Relaxed structures from a DFT study of an O vacancy near the interface of orthorhombic Hf0.5Zr0.5O2(100) on amorphous SiO2

They can include metastable forms and reference structures, such as a clean host or a free molecule. Learned potentials proposed many of the starting structures, and made any amorphous part.

A periodic cell (Hf25O173Si37Zr25, charge -1, net moment 1 μB), relaxed in HSE06:
260
Lattice="11.3069 0 0 0.0483 11.343 0 0 0 25.8547" pbc="T T T"
O 9.703 7.99 0.023
O 11.205 10.253 0.044
O 6.732 1.075 0.183
O 2.895 6.001 0.169
O 9.309 1.888 0.283
O 0.357 6.785 0.327
O 4.963 7.644 0.254
O 7.274 8.865 0.277
O 4.901 4.129 0.417
O 2.45 10.937 0.385
Zr 2.405 1.839 0.966
Zr 9.129 4.128 0.969
Hf 1.11 4.982 0.975
Hf 3.569 9.336 1.137
Zr 11.314 8.601 1.212
Zr 4.662 5.836 1.321
Zr 6.827 10.712 1.325
Hf 10.453 0.604 1.442
Hf 5.916 2.785 1.397
Hf 8.239 7.415 1.414
O 4.215 1.636 1.837
O 8.795 10.749 1.765
O 10.924 3.711 1.853
O 6.611 6.221 1.873
O 1.871 8.426 1.888
O 0.918 1.099 2.439
O 7.697 3.34 2.433
O 2.031 3.41 2.43
O 5.327 10.089 2.432
O 8.905 5.617 2.596
O 9.925 7.934 2.568
O 3.197 5.578 2.661
O 4.17 7.906 2.685
O 11.052 10.241 2.689
O 6.472 1.053 2.75
O 0.711 6.138 2.936
O 5.313 4.123 2.979
O 7.502 8.695 2.978
O 3.013 10.659 2.985
O 9.792 1.633 3.101
Zr 0.302 2.832 3.62
Zr 2.428 7.322 3.627
Zr 4.503 0.586 3.685
Zr 7.075 5.136 3.653
Zr 9.297 9.699 3.729
Hf 7.948 1.806 4.016
Hf 3.468 4.062 4.014
Hf 10.323 6.288 4.026
Hf 5.655 8.618 3.974
Hf 1.304 10.927 3.98
O 10.383 4.236 4.534
O 5.861 6.556 4.488
O 1.266 8.791 4.505
O 8.12 11.095 4.531
O 7.296 3.559 5.041
O 0.448 1.29 5.058
O 2.763 5.816 5.125
O 9.584 8.086 5.059
O 5.058 10.356 5.058
O 1.755 3.524 5.218
O 8.495 5.814 5.229
O 3.96 8.08 5.272
O 10.725 10.37 5.272
O 6.233 1.265 5.359
O 4.699 4.298 5.705
O 0.206 6.529 5.719
O 6.978 8.823 5.679
O 9.16 2.024 5.765
O 2.455 11.038 5.751
Zr 2.318 1.755 6.232
Zr 9.114 4.062 6.293
Zr 4.585 6.353 6.274
Zr 0.097 8.63 6.252
Zr 6.865 10.875 6.288
Hf 10.37 0.631 6.605
Hf 5.829 2.863 6.613
Hf 8.135 7.422 6.587
Hf 3.668 9.668 6.624
Hf 1.386 5.122 6.651
O 6.434 6.25 7.117
O 1.933 8.549 7.14
O 4.136 1.715 7.153
O 10.956 3.983 7.164
O 8.682 10.841 7.19
O 0.821 1.129 7.605
O 9.903 7.957 7.64
O 7.612 3.439 7.702
O 3.157 5.667 7.692
O 5.422 10.232 7.673
O 8.781 5.687 7.842
O 11.043 10.212 7.821
O 1.99 3.413 7.946
O 4.28 7.984 7.879
O 6.518 1.164 7.994
O 0.769 6.268 8.337
O 7.534 8.572 8.329
O 9.771 1.781 8.421
O 5.239 3.957 8.405
O 3.081 10.821 8.384
Zr 0.191 2.886 8.934
Zr 6.94 5.216 8.89
Zr 2.502 7.435 8.871
Zr 9.235 9.74 8.874
Zr 4.746 0.64 8.956
Hf 1.223 10.839 9.132
Hf 10.219 6.425 9.168
Hf 7.93 1.937 9.333
Hf 3.428 4.049 9.334
Hf 5.716 8.714 9.287
O 5.713 6.615 9.686
O 1.228 8.781 9.656
O 10.333 4.367 9.825
O 3.543 1.976 9.985
O 8.318 11.292 9.979
O 0.643 1.225 10.108
O 9.616 8.165 10.231
O 2.742 5.837 10.255
O 5.179 10.479 10.253
O 7.311 3.717 10.403
O 8.424 5.983 10.393
O 10.727 10.389 10.355
O 6.206 1.468 10.64
O 1.617 3.551 10.632
O 3.906 8.212 10.555
O 7.036 8.975 10.944
O 4.673 4.317 11.047
O 11.331 6.572 11.004
O 9.166 2.231 11.14
O 2.284 10.863 11.12
Zr 4.472 6.414 11.437
Zr 0.138 8.681 11.433
Zr 2.184 1.566 11.503
Zr 9.056 4.291 11.477
Hf 9.986 0.43 11.648
Zr 6.751 10.985 11.679
Hf 1.241 5.278 11.839
Hf 8.246 7.571 11.82
Hf 5.918 3.064 12.099
O 6.399 6.397 12.15
O 1.822 8.268 12.296
Hf 3.362 9.517 12.295
O 10.87 4.01 12.515
O 0.275 1.501 12.602
O 8.464 11.15 12.596
O 3.009 5.839 12.823
O 9.898 8.205 12.877
O 10.966 10.354 12.933
O 3.469 1.028 12.97
O 8.793 5.824 12.982
O 6.086 1.292 13.141
O 5.165 10.421 13.081
O 7.461 3.833 13.227
O 4.632 7.757 13.177
O 1.897 3.297 13.272
Si 0.286 2.887 13.404
O 7.305 8.307 13.523
O 4.542 3.445 13.573
Si 6.122 7.262 13.56
Si 4.789 0.533 13.776
O 0.805 5.87 13.764
Si 10.336 9.305 14.007
Si 7.824 5.18 14.132
O 2.72 9.882 14.172
Si 2.279 6.149 14.308
Si 3.171 3.537 14.374
O 6.503 6.048 14.608
O 0.305 8.761 14.819
O 11.047 2.695 14.865
O 9.208 9.618 15.127
O 2.899 4.916 15.162
O 2.525 7.464 15.189
Si 1.879 8.956 15.168
O 4.758 0.692 15.406
O 2.871 2.388 15.481
O 8.699 5.011 15.481
O 0.363 0.316 15.99
Si 11.069 1.791 16.197
Si 4.107 1.851 16.363
O 5.073 3.16 16.541
O 9.516 7.373 16.462
O 9.517 1.603 16.606
Si 9.22 8.964 16.622
Si 9.404 5.787 16.725
O 1.791 9.572 16.689
O 10.799 5.035 17.062
Si 0.555 10.509 17.146
O 0.546 2.66 17.312
O 7.502 3.078 17.345
O 7.799 9.171 17.43
O 10.458 9.699 17.387
Si 6.04 3.587 17.76
O 3.675 1.418 17.872
Si 8.712 2.181 17.874
Si 11.088 3.834 18.124
O 8.621 5.579 18.107
O 6.091 5.162 18.159
O 0.856 11.34 18.507
O 8.115 0.947 18.708
O 9.745 3.112 18.712
Si 7.087 8.93 18.896
Si 7.332 5.821 19.009
O 5.559 2.753 19.054
O 5.476 9.068 19.196
Si 4.248 1.858 19.342
O 0.664 4.348 19.345
O 7.318 7.394 19.287
O 1.3 6.902 19.702
O 7.801 9.966 19.91
Si 8.466 0.063 20.007
Si 0.333 10.946 19.985
O 4.693 0.537 20.13
O 0.593 9.373 20.055
O 10.084 11.221 20.128
O 3.301 2.669 20.392
O 7.461 5.085 20.432
Si 1.175 5.441 20.387
O 3.107 8.716 20.436
Si 1.568 8.235 20.584
Si 4.712 8.802 20.627
O 2.644 5.093 20.92
O 1.005 0.429 21.15
O 5.087 4.359 21.238
O 8 0.881 21.291
Si 3.573 3.904 21.444
O 5.228 7.466 21.38
Si 4.689 0.179 21.714
Si 6.59 4.631 21.713
O 0.208 5.532 21.683
O 5.083 9.958 21.7
O 1.059 7.957 22.097
O 7.245 3.269 22.255
O 3.268 0.424 22.376
Si 7.246 1.676 22.442
O 5.746 1.087 22.525
Si 1.697 0.648 22.58
O 6.516 5.783 22.849
Si 0.471 6.636 22.853
Si 5.486 7.039 22.928
O 3.358 3.661 23.032
O 1.393 2.126 23.161
O 4.109 6.691 23.672
O 10.418 6.769 23.703
O 1.24 10.916 23.686
O 8.07 1.412 23.806
O 6.183 8.236 23.785
O 1.646 6.249 23.866
Si 2.5 2.846 24.15
Si 2.854 6.968 24.7
O 3.304 1.736 24.979
O 2.689 8.49 25.19
Si 7.921 1.915 25.311
Si 10.208 6.447 25.298
Si 5.885 8.687 25.297
Si 1.145 11.095 25.277
O 1.865 3.581 25.497
O 10.697 4.804 25.547
O 7.446 3.416 25.666
O 5.214 10.11 25.681
O 0.586 1.218 25.783
O 8.662 5.903 25.844

A periodic cell (Hf25O173Si37Zr25, charge -2), relaxed in HSE06:
260
Lattice="11.3069 0 0 0.0483 11.343 0 0 0 25.8547" pbc="T T T"
O 9.69 7.984 0.018
O 11.192 10.245 0.027
O 6.713 1.076 0.194
O 2.887 5.994 0.169
O 4.953 7.635 0.25
O 9.293 1.89 0.269
O 0.345 6.777 0.319
O 7.261 8.864 0.288
O 4.885 4.12 0.433
O 2.438 10.933 0.378
Zr 2.39 1.841 0.975
Zr 9.116 4.121 0.976
Hf 1.094 4.966 0.972
Zr 11.307 8.597 1.206
Hf 3.561 9.339 1.152
Zr 4.651 5.833 1.332
Hf 10.423 0.6 1.43
Hf 5.899 2.775 1.418
Hf 8.229 7.409 1.419
Zr 6.804 10.718 1.351
O 8.776 10.746 1.762
O 4.188 1.649 1.879
O 10.911 3.71 1.852
O 6.601 6.211 1.872
O 1.863 8.409 1.875
O 0.884 1.091 2.401
O 7.689 3.324 2.42
O 2.023 3.429 2.376
O 5.311 10.056 2.426
O 8.892 5.609 2.597
O 9.924 7.922 2.562
O 3.204 5.573 2.678
O 4.159 7.893 2.686
O 11.044 10.235 2.671
O 6.427 1.048 2.776
O 0.709 6.131 2.931
O 3 10.626 2.949
O 5.31 4.096 2.998
O 7.505 8.688 2.98
O 9.778 1.618 3.091
Zr 0.336 2.807 3.617
Zr 2.419 7.318 3.629
Zr 4.382 0.588 3.74
Zr 7.069 5.125 3.667
Zr 9.305 9.687 3.729
Hf 7.94 1.787 4.02
Hf 3.477 4.065 4.047
Hf 10.324 6.26 4.028
Hf 5.658 8.614 3.97
Hf 1.293 10.958 3.962
O 10.38 4.225 4.532
O 5.869 6.561 4.482
O 1.278 8.801 4.504
O 8.126 11.075 4.527
O 7.296 3.546 5.02
O 0.399 1.283 5.08
O 2.763 5.825 5.134
O 9.587 8.076 5.055
O 5.085 10.345 5.051
O 1.731 3.561 5.194
O 8.489 5.805 5.234
O 3.965 8.088 5.272
O 10.736 10.364 5.269
O 6.273 1.246 5.394
O 4.73 4.365 5.706
O 0.211 6.533 5.712
O 6.985 8.812 5.681
O 2.578 11.072 5.653
O 9.153 2.01 5.77
Zr 2.362 1.75 6.067
Zr 0.106 8.626 6.24
Zr 9.1 4.037 6.287
Zr 4.59 6.373 6.279
Zr 6.884 10.861 6.292
Hf 10.392 0.637 6.618
Hf 5.736 2.822 6.593
Hf 8.143 7.417 6.586
Hf 3.696 9.674 6.623
Hf 1.383 5.126 6.659
O 6.438 6.277 7.127
O 1.944 8.576 7.131
O 10.945 3.993 7.168
O 8.695 10.841 7.196
O 4.108 1.736 7.269
O 0.852 1.131 7.616
O 9.904 7.961 7.64
O 7.592 3.435 7.696
O 3.156 5.692 7.691
O 5.434 10.233 7.682
O 8.78 5.685 7.845
O 11.055 10.211 7.817
O 4.288 7.996 7.887
O 6.515 1.153 8.02
O 1.972 3.468 7.971
O 0.766 6.298 8.331
O 7.541 8.583 8.336
O 9.774 1.786 8.421
O 5.231 3.986 8.407
O 3.091 10.795 8.385
Zr 0.206 2.883 8.92
Zr 6.935 5.21 8.87
Zr 2.504 7.448 8.864
Zr 9.245 9.743 8.87
Zr 4.739 0.644 8.966
Hf 1.23 10.865 9.115
Hf 10.217 6.427 9.162
Hf 7.925 1.945 9.317
Hf 3.426 4.049 9.33
Hf 5.724 8.719 9.292
O 5.72 6.623 9.694
O 1.235 8.793 9.654
O 10.345 4.373 9.831
O 3.554 1.986 10.028
O 8.328 11.297 9.988
O 0.638 1.232 10.125
O 9.622 8.167 10.232
O 2.745 5.84 10.253
O 10.733 10.395 10.347
O 5.174 10.469 10.279
O 7.31 3.72 10.403
O 8.428 5.986 10.394
O 3.905 8.213 10.562
O 6.213 1.47 10.652
O 1.619 3.553 10.651
O 0.034 6.581 11
O 7.046 8.978 10.955
O 9.167 2.239 11.141
O 4.678 4.325 11.057
O 2.293 10.873 11.119
Zr 4.48 6.414 11.432
Zr 0.148 8.691 11.42
Zr 2.182 1.573 11.511
Zr 9.061 4.292 11.465
Hf 9.984 0.439 11.635
Zr 6.758 10.989 11.681
Hf 1.243 5.282 11.831
Hf 8.255 7.571 11.816
Hf 5.92 3.066 12.091
O 6.409 6.395 12.155
O 1.826 8.286 12.302
Hf 3.374 9.527 12.275
O 10.869 4.02 12.521
O 0.265 1.506 12.615
O 8.47 11.159 12.603
O 3.009 5.845 12.82
O 9.907 8.206 12.876
O 10.97 10.36 12.925
O 3.463 1.03 12.988
O 8.801 5.824 12.985
O 6.085 1.297 13.149
O 5.17 10.423 13.09
O 7.46 3.832 13.231
O 4.64 7.755 13.18
O 1.894 3.3 13.283
Si 0.282 2.895 13.406
O 7.315 8.304 13.531
O 4.543 3.448 13.579
Si 6.13 7.262 13.559
Si 4.789 0.536 13.778
O 0.806 5.878 13.764
Si 10.342 9.312 13.996
Si 7.827 5.179 14.126
O 2.734 9.89 14.169
Si 2.28 6.157 14.301
Si 3.172 3.545 14.372
O 6.51 6.049 14.613
O 0.308 8.778 14.823
O 11.047 2.711 14.872
O 9.213 9.619 15.123
O 2.901 4.926 15.162
O 2.525 7.47 15.189
Si 1.887 8.965 15.156
O 4.76 0.696 15.414
O 2.872 2.401 15.49
O 8.701 5.008 15.481
O 0.365 0.321 15.985
Si 11.073 1.796 16.194
Si 4.109 1.858 16.361
O 5.079 3.163 16.549
O 9.519 7.372 16.464
O 9.523 1.604 16.611
Si 9.225 8.964 16.613
Si 9.406 5.784 16.72
O 1.798 9.579 16.684
O 10.803 5.035 17.065
Si 0.557 10.51 17.136
O 0.55 2.659 17.315
O 7.509 3.076 17.355
O 7.803 9.171 17.427
O 10.461 9.7 17.383
Si 6.046 3.583 17.767
O 3.674 1.425 17.871
Si 8.721 2.181 17.879
Si 11.094 3.835 18.125
O 8.625 5.575 18.106
O 6.095 5.158 18.17
O 0.801 0.002 18.5
O 8.128 0.946 18.715
O 9.753 3.113 18.719
Si 7.092 8.926 18.891
Si 7.34 5.818 19.012
O 5.567 2.743 19.059
O 5.479 9.055 19.194
Si 4.25 1.854 19.34
O 0.672 4.348 19.344
O 7.33 7.392 19.285
O 1.315 6.897 19.703
O 7.799 9.965 19.907
Si 8.472 0.057 20.012
O 0.613 9.371 20.039
Si 0.339 10.941 19.979
O 4.683 0.523 20.118
O 10.088 11.201 20.137
O 3.31 2.666 20.394
O 7.471 5.089 20.438
Si 1.182 5.437 20.392
O 3.117 8.708 20.449
Si 1.575 8.23 20.588
Si 4.723 8.792 20.632
O 2.65 5.085 20.924
O 1.011 0.426 21.141
O 5.094 4.36 21.233
O 8.005 0.874 21.297
Si 3.583 3.899 21.45
O 5.241 7.46 21.386
Si 4.688 0.172 21.705
Si 6.595 4.632 21.717
O 0.209 5.532 21.681
O 5.103 9.956 21.693
O 1.045 7.958 22.092
O 7.252 3.266 22.247
O 3.267 0.399 22.369
Si 7.242 1.673 22.442
O 5.737 1.098 22.502
Si 1.698 0.64 22.578
O 6.52 5.779 22.854
Si 0.467 6.634 22.857
Si 5.487 7.035 22.941
O 3.373 3.652 23.034
O 1.407 2.124 23.143
O 4.107 6.679 23.669
O 10.411 6.764 23.699
O 1.232 10.913 23.679
O 8.045 1.401 23.811
O 6.178 8.235 23.793
O 1.649 6.247 23.856
Si 2.504 2.84 24.152
Si 2.852 6.964 24.706
O 3.305 1.731 24.982
O 2.684 8.487 25.177
Si 7.896 1.917 25.316
Si 10.197 6.439 25.3
Si 5.875 8.687 25.309
Si 1.133 11.094 25.275
O 1.853 3.581 25.475
O 10.682 4.795 25.537
O 7.428 3.419 25.657
O 5.201 10.11 25.681
O 0.573 1.218 25.764
O 8.652 5.897 25.844
